Relaxed structures from a DFT study of Ti at the coincidence interface of Rh(111) with Ta-terminated WC-type TaN(0001)

They can include metastable forms and reference structures, such as a clean host or a free molecule. Learned potentials proposed many of the starting structures, and made any amorphous part.

A slab (N39Rh96Ta52Ti, net moment 5.3 μB), relaxed in r2SCAN with the first 42 atoms held:
188
Lattice="10.7495 0 0 -5.3747 9.3093 0 0 0 34.85" pbc="T T F"
N 0.803 2.876 13.643
N 3.677 3.555 13.647
N -1.272 5.027 13.647
N 1.627 5.719 13.626
N 4.501 6.427 13.643
N -0.423 7.855 13.643
N 2.477 8.576 13.647
N 10.725 0.002 13.669
N 2.876 0.699 13.669
N 5.783 1.403 13.678
N 8.663 2.167 13.678
N 6.561 4.279 13.678
N -3.345 7.148 13.669
Ta 4.581 0.181 15.133
Ta 7.5 0.917 15.143
Ta -0.427 1.738 15.133
Ta 2.408 2.373 15.134
Ta 5.281 3.034 15.143
Ta 8.224 3.897 15.143
Ta 0.376 4.587 15.11
Ta 3.234 5.202 15.11
Ta 6.103 5.931 15.133
Ta -1.661 6.716 15.134
Ta 1.272 7.369 15.11
Ta 4.135 8.069 15.134
Ta -3.747 8.822 15.115
Rh 1.627 5.719 17.247
Rh 1.612 1.021 17.314
Rh 0.365 3.272 17.317
Rh 3.107 3.513 17.302
Rh -1.023 5.542 17.302
Rh 4.377 5.85 17.317
Rh 0.139 8.036 17.317
Rh -2.434 8.082 17.314
Rh 2.798 8.104 17.302
Rh 5.704 8.055 17.314
Rh 9.627 0.943 17.37
Rh 4.24 1.18 17.37
Rh 7.139 5.726 17.37
Rh 6.875 1.106 17.512
Rh 8.373 3.261 17.512
Rh 5.757 3.482 17.512
Ti 5.763 7.639 4.449
Ta 4.519 0.233 6.5
Ta 7.416 0.942 6.501
Ta -0.441 1.667 6.483
Ta 2.455 2.385 6.498
Ta 5.354 3.096 6.501
Ta 8.247 3.805 6.499
Ta 0.386 4.525 6.494
Ta 3.276 5.238 6.48
Ta 6.183 5.933 6.529
Ta -1.675 6.672 6.482
Ta 1.205 7.388 6.495
Ta 4.081 8.113 6.528
Ta -3.728 8.844 6.531
N 2.888 0.723 7.979
N 5.762 1.423 7.968
N 8.657 2.142 7.964
N 0.8 2.856 7.96
N 3.692 3.57 7.961
N 6.593 4.262 7.98
N -1.267 5.003 7.96
N 1.625 5.718 7.957
N 4.519 6.433 7.961
N -3.331 7.151 7.964
N -0.439 7.866 7.961
N 2.43 8.593 7.977
N 5.348 9.305 7.964
Ta 4.523 0.229 9.371
Ta 7.416 0.947 9.372
Ta -0.438 1.662 9.365
Ta 2.455 2.379 9.368
Ta 5.349 3.092 9.372
Ta 8.243 3.809 9.371
Ta 0.386 4.527 9.361
Ta 3.281 5.242 9.358
Ta 6.174 5.956 9.376
Ta -1.683 6.674 9.363
Ta 1.212 7.39 9.363
Ta 4.107 8.108 9.374
Ta -3.746 8.824 9.377
N 2.871 0.706 10.812
N 5.765 1.421 10.812
N 8.657 2.143 10.811
N 0.8 2.855 10.803
N 3.695 3.567 10.804
N 6.586 4.284 10.814
N -1.272 5.005 10.803
N 1.627 5.719 10.794
N 4.52 6.435 10.805
N -3.336 7.15 10.811
N -0.441 7.866 10.803
N 2.456 8.588 10.806
N 5.349 9.304 10.811
Ta -0.439 1.67 12.249
Ta 2.456 2.374 12.246
Ta 0.384 4.53 12.234
Ta 3.278 5.237 12.234
Ta -1.685 6.675 12.245
Ta 1.218 7.39 12.235
Ta 4.111 8.11 12.247
Ta 4.528 0.224 12.25
Ta 7.423 0.948 12.256
Ta 5.347 3.086 12.256
Ta 8.237 3.815 12.256
Ta 6.167 5.955 12.251
Ta -3.747 8.823 12.251
Rh 0.275 0.276 19.592
Rh 2.965 0.301 19.591
Rh 5.603 0.265 19.64
Rh 8.289 0.277 19.634
Rh -1.012 2.579 19.64
Rh 1.668 2.635 19.6
Rh 4.333 2.671 19.633
Rh -2.365 4.9 19.634
Rh 0.314 4.919 19.601
Rh 2.975 4.981 19.601
Rh 5.666 5.004 19.64
Rh -1.063 7.225 19.6
Rh -3.733 7.269 19.591
Rh 1.591 7.256 19.601
Rh 4.276 7.296 19.6
Rh 7.002 2.616 19.703
Rh 0.302 1.825 21.802
Rh 2.977 1.842 21.803
Rh 5.646 1.842 21.829
Rh 8.349 1.828 21.829
Rh -1.043 4.146 21.812
Rh 1.642 4.164 21.799
Rh 4.323 4.192 21.812
Rh 7.009 4.175 21.83
Rh -2.405 6.487 21.803
Rh 0.273 6.482 21.798
Rh 2.965 6.509 21.798
Rh 5.66 6.517 21.802
Rh -3.748 8.821 21.791
Rh -1.082 8.812 21.802
Rh 1.6 8.816 21.811
Rh 4.307 8.825 21.802
Rh 1.632 1.062 24.012
Rh 4.31 1.056 24.01
Rh 7.001 1.059 24.012
Rh 9.699 1.062 24.01
Rh 0.293 3.39 24.007
Rh 2.974 3.392 24.004
Rh 5.657 3.395 24.013
Rh 8.351 3.391 24.013
Rh -1.059 5.716 24.005
Rh 1.628 5.718 23.997
Rh 4.311 5.725 24.007
Rh 7 5.726 24.01
Rh -2.406 8.043 24.012
Rh 0.28 8.039 24.007
Rh 2.969 8.046 24.004
Rh 5.658 8.049 24.011
Rh 0.284 0.288 26.193
Rh 2.969 0.286 26.194
Rh 5.656 0.286 26.187
Rh 8.346 0.288 26.186
Rh -1.06 2.615 26.187
Rh 1.629 2.614 26.189
Rh 4.313 2.613 26.186
Rh 7.001 2.615 26.187
Rh -2.407 4.944 26.186
Rh 0.283 4.941 26.187
Rh 2.969 4.943 26.186
Rh 5.655 4.944 26.187
Rh -3.751 7.271 26.194
Rh -1.064 7.268 26.189
Rh 1.624 7.268 26.186
Rh 4.312 7.272 26.189
Rh 0.287 1.841 28.344
Rh 2.976 1.838 28.345
Rh 5.661 1.837 28.341
Rh 8.349 1.84 28.341
Rh -1.057 4.166 28.341
Rh 1.632 4.166 28.34
Rh 4.318 4.167 28.341
Rh 7.003 4.166 28.341
Rh -2.403 6.492 28.345
Rh 0.285 6.492 28.34
Rh 2.972 6.495 28.34
Rh 5.658 6.494 28.344
Rh -3.745 8.821 28.349
Rh -1.057 8.818 28.344
Rh 1.629 8.82 28.34
Rh 4.316 8.823 28.345

A slab (N39Rh95Ta52Ti, net moment 3.3 μB), relaxed in r2SCAN with the first 42 atoms held:
187
Lattice="10.7495 0 0 -5.3747 9.3093 0 0 0 34.85" pbc="T T F"
N 0.803 2.876 13.643
N 3.677 3.555 13.647
N -1.272 5.027 13.647
N 1.627 5.719 13.626
N 4.501 6.427 13.643
N -0.423 7.855 13.643
N 2.477 8.576 13.647
N 10.725 0.002 13.669
N 2.876 0.699 13.669
N 5.783 1.403 13.678
N 8.663 2.167 13.678
N 6.561 4.279 13.678
N -3.345 7.148 13.669
Ta 4.581 0.181 15.133
Ta 7.5 0.917 15.143
Ta -0.427 1.738 15.133
Ta 2.408 2.373 15.134
Ta 5.281 3.034 15.143
Ta 8.224 3.897 15.143
Ta 0.376 4.587 15.11
Ta 3.234 5.202 15.11
Ta 6.103 5.931 15.133
Ta -1.661 6.716 15.134
Ta 1.272 7.369 15.11
Ta 4.135 8.069 15.134
Ta -3.747 8.822 15.115
Rh 1.627 5.719 17.247
Rh 1.612 1.021 17.314
Rh 0.365 3.272 17.317
Rh 3.107 3.513 17.302
Rh -1.023 5.542 17.302
Rh 4.377 5.85 17.317
Rh 0.139 8.036 17.317
Rh -2.434 8.082 17.314
Rh 2.798 8.104 17.302
Rh 5.704 8.055 17.314
Rh 9.627 0.943 17.37
Rh 4.24 1.18 17.37
Rh 7.139 5.726 17.37
Rh 6.875 1.106 17.512
Rh 8.373 3.261 17.512
Rh 5.757 3.482 17.512
Ta 4.521 0.229 6.504
Ta 7.415 0.946 6.505
Ta -0.441 1.661 6.504
Ta 2.454 2.376 6.503
Ta 5.349 3.093 6.505
Ta 8.241 3.809 6.505
Ta 0.386 4.525 6.5
Ta 3.282 5.241 6.5
Ta 6.175 5.957 6.504
Ta -1.681 6.674 6.503
Ta 1.214 7.391 6.5
Ta 4.108 8.107 6.503
Ta -3.748 8.822 6.505
N 2.868 0.705 7.97
N 5.762 1.422 7.971
N 8.656 2.139 7.971
N 0.8 2.854 7.968
N 3.695 3.569 7.968
N 6.588 4.287 7.971
N -1.269 5.003 7.968
N 1.627 5.719 7.964
N 4.522 6.436 7.968
N -3.335 7.152 7.97
N -0.441 7.868 7.968
N 2.455 8.585 7.968
N 5.349 9.301 7.97
Ta 4.522 0.228 9.37
Ta 7.417 0.946 9.371
Ta -0.44 1.663 9.37
Ta 2.455 2.376 9.367
Ta 5.348 3.092 9.371
Ta 8.241 3.81 9.371
Ta 0.386 4.526 9.363
Ta 3.281 5.241 9.363
Ta 6.174 5.958 9.37
Ta -1.682 6.674 9.367
Ta 1.215 7.391 9.363
Ta 4.109 8.107 9.367
Ta -3.748 8.822 9.37
N 2.87 0.704 10.811
N 5.765 1.421 10.812
N 8.655 2.143 10.812
N 0.8 2.855 10.804
N 3.696 3.566 10.805
N 6.585 4.285 10.812
N -1.272 5.005 10.805
N 1.627 5.719 10.796
N 4.521 6.435 10.804
N -3.337 7.151 10.811
N -0.44 7.867 10.804
N 2.458 8.588 10.805
N 5.349 9.303 10.811
Ta 2.456 2.373 12.246
Ta 0.384 4.53 12.235
Ta 3.279 5.237 12.235
Ta -1.685 6.675 12.246
Ta 1.219 7.391 12.235
Ta 4.111 8.11 12.246
Ta 4.528 0.224 12.25
Ta 7.423 0.948 12.256
Ta -0.439 1.67 12.25
Ta 5.347 3.086 12.256
Ta 8.236 3.815 12.256
Ta 6.167 5.955 12.25
Ta -3.748 8.822 12.251
Rh 0.277 0.277 19.592
Rh 2.965 0.302 19.591
Rh 5.6 0.266 19.637
Rh 8.291 0.278 19.63
Rh -1.009 2.577 19.636
Rh 1.668 2.633 19.602
Rh 4.334 2.67 19.63
Rh -2.365 4.901 19.63
Rh 0.313 4.919 19.604
Rh 2.978 4.98 19.603
Rh 5.669 5.006 19.637
Rh -1.064 7.228 19.603
Rh -3.732 7.271 19.592
Rh 1.592 7.259 19.603
Rh 4.28 7.298 19.602
Rh 7.003 2.616 19.706
Rh 0.301 1.828 21.804
Rh 2.982 1.845 21.805
Rh 5.651 1.844 21.832
Rh 8.348 1.832 21.831
Rh -1.031 4.151 21.794
Rh 1.645 4.165 21.804
Rh 4.316 4.2 21.794
Rh 7.01 4.173 21.832
Rh -2.403 6.485 21.805
Rh 0.274 6.482 21.804
Rh 2.966 6.51 21.803
Rh 5.662 6.516 21.804
Rh -3.746 8.822 21.793
Rh -1.078 8.815 21.805
Rh 1.601 8.807 21.794
Rh 4.307 8.828 21.805
Rh 1.634 1.067 24.016
Rh 4.321 1.064 24.014
Rh 7.004 1.071 24.018
Rh 9.691 1.068 24.014
Rh 0.289 3.392 24.011
Rh 2.979 3.393 24.009
Rh 5.668 3.39 24.02
Rh 8.344 3.388 24.018
Rh -1.058 5.714 24.01
Rh 1.63 5.719 24.004
Rh 4.316 5.722 24.011
Rh 7.002 5.717 24.014
Rh -2.401 8.043 24.017
Rh 0.285 8.044 24.011
Rh 5.658 8.049 24.016
Rh 2.97 8.05 24.01
Rh 0.281 0.293 26.191
Rh 2.976 0.29 26.191
Rh 5.669 0.306 26.189
Rh 8.336 0.306 26.189
Rh -1.08 2.618 26.189
Rh 1.63 2.616 26.187
Rh 4.336 2.615 26.188
Rh -2.413 4.927 26.189
Rh 0.282 4.941 26.186
Rh 2.976 4.943 26.185
Rh 5.669 4.927 26.189
Rh -3.748 7.267 26.191
Rh -1.061 7.269 26.187
Rh 1.627 7.274 26.186
Rh 4.315 7.273 26.186
Ti 7.004 2.617 26.277
Rh 0.297 1.842 28.337
Rh 2.972 1.84 28.338
Rh -1.064 4.162 28.341
Rh 1.634 4.164 28.33
Rh 4.329 4.163 28.341
Rh -2.399 6.499 28.338
Rh 0.284 6.495 28.33
Rh 2.978 6.497 28.33
Rh 5.656 6.502 28.338
Rh -3.743 8.823 28.338
Rh -1.058 8.814 28.338
Rh 1.63 8.832 28.341
Rh 4.322 8.819 28.338
Rh 5.671 1.843 28.351
Rh 8.343 1.845 28.352
Rh 7.004 4.159 28.351

A slab (N39Rh96Ta52Ti, net moment 2.2 μB), relaxed in r2SCAN with the first 42 atoms held:
188
Lattice="10.7495 0 0 -5.3747 9.3093 0 0 0 34.85" pbc="T T F"
N 0.803 2.876 13.643
N 3.677 3.555 13.647
N -1.272 5.027 13.647
N 1.627 5.719 13.626
N 4.501 6.427 13.643
N -0.423 7.855 13.643
N 2.477 8.576 13.647
N 10.725 0.002 13.669
N 2.876 0.699 13.669
N 5.783 1.403 13.678
N 8.663 2.167 13.678
N 6.561 4.279 13.678
N -3.345 7.148 13.669
Ta 4.581 0.181 15.133
Ta 7.5 0.917 15.143
Ta -0.427 1.738 15.133
Ta 2.408 2.373 15.134
Ta 5.281 3.034 15.143
Ta 8.224 3.897 15.143
Ta 0.376 4.587 15.11
Ta 3.234 5.202 15.11
Ta 6.103 5.931 15.133
Ta -1.661 6.716 15.134
Ta 1.272 7.369 15.11
Ta 4.135 8.069 15.134
Ta -3.747 8.822 15.115
Rh 1.627 5.719 17.247
Rh 1.612 1.021 17.314
Rh 0.365 3.272 17.317
Rh 3.107 3.513 17.302
Rh -1.023 5.542 17.302
Rh 4.377 5.85 17.317
Rh 0.139 8.036 17.317
Rh -2.434 8.082 17.314
Rh 2.798 8.104 17.302
Rh 5.704 8.055 17.314
Rh 9.627 0.943 17.37
Rh 4.24 1.18 17.37
Rh 7.139 5.726 17.37
Rh 6.875 1.106 17.512
Rh 8.373 3.261 17.512
Rh 5.757 3.482 17.512
Ti 1.211 1.184 4.448
Ta 4.525 0.226 6.483
Ta 7.409 0.944 6.5
Ta -0.466 1.668 6.531
Ta 2.473 2.396 6.529
Ta 5.345 3.096 6.501
Ta 8.242 3.805 6.501
Ta 0.387 4.53 6.479
Ta 3.283 5.248 6.495
Ta 6.18 5.96 6.5
Ta -1.677 6.669 6.498
Ta 1.214 7.391 6.493
Ta 4.104 8.105 6.482
Ta -3.74 8.796 6.531
N 2.871 0.705 7.964
N 5.763 1.42 7.964
N 8.631 2.148 7.98
N 0.8 2.858 7.962
N 3.714 3.586 7.977
N 6.588 4.287 7.967
N -1.267 5.005 7.961
N 1.627 5.721 7.956
N 4.519 6.436 7.96
N -3.33 7.126 7.979
N -0.439 7.867 7.96
N 2.454 8.584 7.96
N 5.346 9.298 7.964
Ta 4.521 0.228 9.365
Ta 7.414 0.946 9.371
Ta -0.441 1.664 9.377
Ta 2.456 2.377 9.374
Ta 5.349 3.092 9.372
Ta 8.24 3.811 9.372
Ta 0.387 4.525 9.358
Ta 3.282 5.244 9.363
Ta 6.174 5.957 9.37
Ta -1.68 6.673 9.367
Ta 1.215 7.391 9.361
Ta 4.109 8.109 9.363
Ta -3.747 8.821 9.377
N 2.871 0.704 10.811
N 5.764 1.42 10.811
N 8.654 2.143 10.814
N 0.8 2.856 10.805
N 3.697 3.567 10.806
N 6.585 4.285 10.812
N -1.271 5.005 10.804
N 1.627 5.72 10.794
N 4.52 6.437 10.803
N -3.336 7.149 10.812
N -0.44 7.868 10.803
N 2.458 8.587 10.803
N 5.348 9.302 10.811
Ta 4.528 0.224 12.249
Ta 2.456 2.374 12.247
Ta 0.384 4.53 12.234
Ta 3.279 5.238 12.235
Ta -1.684 6.675 12.246
Ta 1.219 7.391 12.234
Ta 4.11 8.11 12.245
Ta 7.422 0.948 12.256
Ta -0.439 1.67 12.251
Ta 5.347 3.086 12.256
Ta 8.236 3.815 12.256
Ta 6.167 5.955 12.25
Ta -3.747 8.822 12.251
Rh 0.276 0.277 19.592
Rh 2.966 0.302 19.591
Rh 5.604 0.266 19.64
Rh 8.291 0.278 19.634
Rh -1.01 2.58 19.64
Rh 1.669 2.636 19.6
Rh 4.334 2.671 19.634
Rh -2.364 4.9 19.634
Rh 0.315 4.92 19.601
Rh 2.977 4.982 19.601
Rh 5.668 5.004 19.64
Rh -1.062 7.226 19.601
Rh -3.731 7.27 19.592
Rh 1.592 7.257 19.601
Rh 4.278 7.297 19.6
Rh 7.003 2.616 19.703
Rh 0.304 1.827 21.802
Rh 2.98 1.844 21.803
Rh 5.649 1.843 21.83
Rh 8.351 1.83 21.829
Rh -1.04 4.147 21.812
Rh 1.645 4.165 21.799
Rh 4.325 4.193 21.812
Rh 7.012 4.176 21.83
Rh -2.402 6.488 21.803
Rh 0.275 6.483 21.799
Rh 2.967 6.51 21.799
Rh 5.663 6.518 21.802
Rh -3.746 8.823 21.791
Rh -1.08 8.813 21.802
Rh 1.602 8.818 21.812
Rh 4.31 8.826 21.802
Rh 1.635 1.064 24.012
Rh 4.313 1.058 24.011
Rh 7.004 1.061 24.013
Rh 9.702 1.064 24.011
Rh 0.296 3.392 24.007
Rh 2.977 3.394 24.005
Rh 5.66 3.396 24.013
Rh 8.355 3.393 24.013
Rh -1.056 5.717 24.005
Rh 1.631 5.72 23.998
Rh 4.315 5.727 24.007
Rh 7.003 5.727 24.011
Rh -2.403 8.044 24.012
Rh 0.283 8.04 24.007
Rh 2.972 8.048 24.005
Rh 5.661 8.051 24.012
Rh 0.287 0.29 26.193
Rh 2.972 0.288 26.194
Rh 5.659 0.288 26.188
Rh 8.349 0.289 26.186
Rh -1.056 2.617 26.187
Rh 1.632 2.616 26.189
Rh 4.316 2.615 26.186
Rh 7.004 2.617 26.187
Rh -2.403 4.946 26.186
Rh 0.286 4.943 26.187
Rh 2.973 4.945 26.186
Rh 5.659 4.946 26.187
Rh -3.747 7.273 26.194
Rh -1.061 7.269 26.189
Rh 1.628 7.27 26.186
Rh 4.316 7.274 26.189
Rh 0.291 1.843 28.344
Rh 2.98 1.84 28.345
Rh 5.665 1.839 28.341
Rh 8.353 1.842 28.341
Rh -1.054 4.168 28.341
Rh 1.636 4.168 28.34
Rh 4.322 4.169 28.341
Rh 7.007 4.169 28.341
Rh -2.4 6.494 28.345
Rh 0.289 6.494 28.34
Rh 2.976 6.497 28.34
Rh 5.662 6.496 28.344
Rh -3.742 8.823 28.349
Rh -1.053 8.821 28.344
Rh 1.633 8.823 28.34
Rh 4.32 8.825 28.345
